Relaxed surfaces of HgCrO4 (P21/c)

Miller indices refer to the conventional cell with roughly a = 5.5 Å, b = 8.6 Å, c = 8.9 Å, beta = 123.8°. A slab's termination, or an adsorbate's site, needn't be the most stable one. Unless it was free, the lattice is the bulk crystal's, which may come from another functional.

A (001) slab with H2O added as an adsorbate (8 Cr, 2 H, 8 Hg and 33 O atoms), relaxed in r2SCAN+U with the first 14 atoms held:
51
Lattice="5.5024 8.5538 0 -5.5024 8.5538 0 0 0 21.7537" pbc="T T F"
O -2.038 12.172 5.847
O -2.031 3.628 5.852
O 3.067 9.725 6.847
O -2.433 9.72 6.856
O -0.367 16.238 7.05
O -0.363 7.683 7.057
Hg -4.225 8.854 7.127
Hg 1.279 8.855 7.128
Cr -1.766 11.253 7.091
Cr 3.737 11.255 7.093
O -0.168 11.099 7.347
O -0.169 2.543 7.353
O -2.73 6.635 7.784
O 2.771 6.635 7.781
Cr -1.227 6.953 8.297
Cr 4.271 6.963 8.295
Hg 1.344 4.561 8.474
O -2.482 11.943 8.487
O 3.007 11.951 8.477
Hg 1.316 13.111 8.468
O -0.458 5.493 8.707
O -0.468 14.066 8.735
O -1.293 7.882 9.591
O 4.191 7.926 9.563
O -4.242 9.197 9.643
O 1.328 9.186 9.624
O 0.498 11.605 10.4
O 0.452 3.057 10.514
Hg -1.34 4.006 10.75
O -2.988 5.223 10.778
O 2.465 5.215 10.765
Hg -1.346 12.516 10.827
Cr -4.286 10.151 10.919
Cr 1.239 10.167 10.878
O -2.773 10.454 11.409
O 2.738 10.496 11.425
O 0.21 14.793 11.706
O 0.154 5.994 11.942
Hg 4.175 8.333 12.045
Cr -3.776 5.88 12.134
Cr 1.762 5.915 12.136
Hg -1.289 8.282 12.125
O 0.325 9.494 12.112
O 0.38 0.87 12.178
O 2.364 7.481 12.306
O -2.954 7.262 12.635
O -0.946 12.169 13.23
O 1.673 13.373 13.315
O 2.138 5.047 13.412
H -0.103 12.602 13.45
H -1.662 12.694 13.624

A (001) slab with NH3 added as an adsorbate (8 Cr, 3 H, 8 Hg, 1 N and 32 O atoms), relaxed in r2SCAN+U with the first 14 atoms held:
52
Lattice="5.5024 8.5538 0 -5.5024 8.5538 0 0 0 21.7537" pbc="T T F"
O -2.038 12.172 5.847
O -2.031 3.628 5.852
O 3.067 9.725 6.847
O -2.433 9.72 6.856
O -0.367 16.238 7.05
O -0.363 7.683 7.057
Hg -4.225 8.854 7.127
Hg 1.279 8.855 7.128
Cr -1.766 11.253 7.091
Cr 3.737 11.255 7.093
O -0.168 11.099 7.347
O -0.169 2.543 7.353
O -2.73 6.635 7.784
O 2.771 6.635 7.781
Cr -1.226 6.945 8.293
Cr 4.274 6.955 8.292
Hg 1.328 4.54 8.459
O -2.487 11.941 8.479
O 3.003 11.94 8.48
Hg 1.323 13.103 8.477
O -0.468 5.479 8.684
O -0.468 14.046 8.7
O -1.278 7.866 9.595
O 4.209 7.888 9.583
O 1.225 9.31 9.64
O -4.177 9.128 9.667
O 0.435 2.997 10.42
O 0.474 11.702 10.573
Hg -1.321 3.973 10.747
O 2.388 5.07 10.793
O -2.972 5.183 10.78
Hg -1.37 12.559 10.766
Cr -4.265 10.132 10.908
Cr 1.185 10.202 10.957
O -2.763 10.489 11.422
O 2.693 10.47 11.489
O 0.162 14.589 11.794
O 0.066 5.929 11.949
O 2.209 7.522 11.95
Cr 1.689 5.952 12.083
Hg 4.195 8.235 12.089
Hg -1.348 8.268 12.083
Cr 1.737 14.384 12.139
O 0.393 0.91 12.168
O 0.257 9.5 12.169
O -3.085 7.331 12.506
O 1.886 13.424 13.381
O 2.168 5.358 13.476
H 3.754 6.474 14.307
N 4.351 7.298 14.326
H -0.198 15.564 14.513
H 4.041 7.909 15.07

A (001) slab with NH3 added as an adsorbate (8 Cr, 3 H, 8 Hg, 1 N and 32 O atoms), relaxed in r2SCAN+U with the first 14 atoms held:
52
Lattice="5.5024 8.5538 0 -5.5024 8.5538 0 0 0 21.7537" pbc="T T F"
O -2.038 12.172 5.847
O -2.031 3.628 5.852
O 3.067 9.725 6.847
O -2.433 9.72 6.856
O -0.367 16.238 7.05
O -0.363 7.683 7.057
Hg -4.225 8.854 7.127
Hg 1.279 8.855 7.128
Cr -1.766 11.253 7.091
Cr 3.737 11.255 7.093
O -0.168 11.099 7.347
O -0.169 2.543 7.353
O -2.73 6.635 7.784
O 2.771 6.635 7.781
Cr -1.227 6.951 8.293
Cr 4.266 6.97 8.301
Hg 1.347 4.557 8.471
O -2.461 11.949 8.502
O 3.006 11.958 8.468
Hg 1.308 13.122 8.457
O -0.461 5.492 8.697
O -0.482 14.072 8.775
O -1.296 7.891 9.582
O 4.184 7.946 9.556
O 1.348 9.091 9.644
O -4.263 9.233 9.642
O 0.514 11.542 10.256
O 0.452 3.092 10.539
O 2.408 5.363 10.649
Hg -1.366 4.016 10.734
O -3.024 5.236 10.74
Cr 1.243 10.161 10.824
Hg -1.369 12.584 10.848
Cr -4.316 10.166 10.932
O -2.808 10.448 11.45
O 2.732 10.52 11.391
O 0.067 6.081 11.823
O 0.179 14.768 11.753
Cr 1.679 5.967 12.038
Hg -1.273 8.278 12.043
Hg 4.116 8.34 12.041
Cr -3.775 5.902 12.113
O 0.276 9.594 12.103
O 0.321 0.879 12.167
O 2.304 7.507 12.352
O -2.983 7.314 12.553
N -0.938 12.169 13.048
H -0.707 11.187 13.145
O 2.002 4.996 13.253
O 1.769 13.414 13.31
H -0.146 12.726 13.363
H -1.783 12.41 13.556

A (001) slab (8 Cr, 8 Hg and 32 O atoms), relaxed in r2SCAN+U with the first 14 atoms held:
48
Lattice="5.5024 8.5538 0 -5.5024 8.5538 0 0 0 21.7537" pbc="T T F"
O -2.038 12.172 5.847
O -2.031 3.628 5.852
O 3.067 9.725 6.847
O -2.433 9.72 6.856
O -0.367 16.238 7.05
O -0.363 7.683 7.057
Hg -4.225 8.854 7.127
Hg 1.279 8.855 7.128
Cr -1.766 11.253 7.091
Cr 3.737 11.255 7.093
O -0.168 11.099 7.347
O -0.169 2.543 7.353
O -2.73 6.635 7.784
O 2.771 6.635 7.781
Cr -1.228 6.952 8.297
Cr 4.274 6.953 8.291
Hg 1.328 4.548 8.475
O -2.492 11.941 8.479
O 3.007 11.939 8.481
Hg 1.328 13.103 8.473
O -0.463 5.491 8.706
O -0.463 14.047 8.7
O -1.293 7.885 9.586
O 4.209 7.888 9.579
O -4.227 9.225 9.655
O 1.272 9.227 9.657
O 0.451 3.067 10.542
O 0.453 11.626 10.537
Hg -1.34 4.01 10.768
O -3.017 5.178 10.76
O 2.484 5.175 10.761
Hg -1.338 12.567 10.768
Cr -4.287 10.157 10.945
Cr 1.211 10.161 10.946
O -2.784 10.47 11.455
O 2.714 10.472 11.459
O 0.158 6.011 11.893
O 0.158 14.571 11.881
Cr 1.755 5.859 12.15
Hg -1.298 8.253 12.121
Hg 4.21 8.257 12.112
O 0.355 0.869 12.184
Cr -3.751 5.847 12.153
O 0.341 9.434 12.182
O -3.075 7.369 12.43
O 2.417 7.394 12.393
O 2.028 4.936 13.391
O 2 13.453 13.38
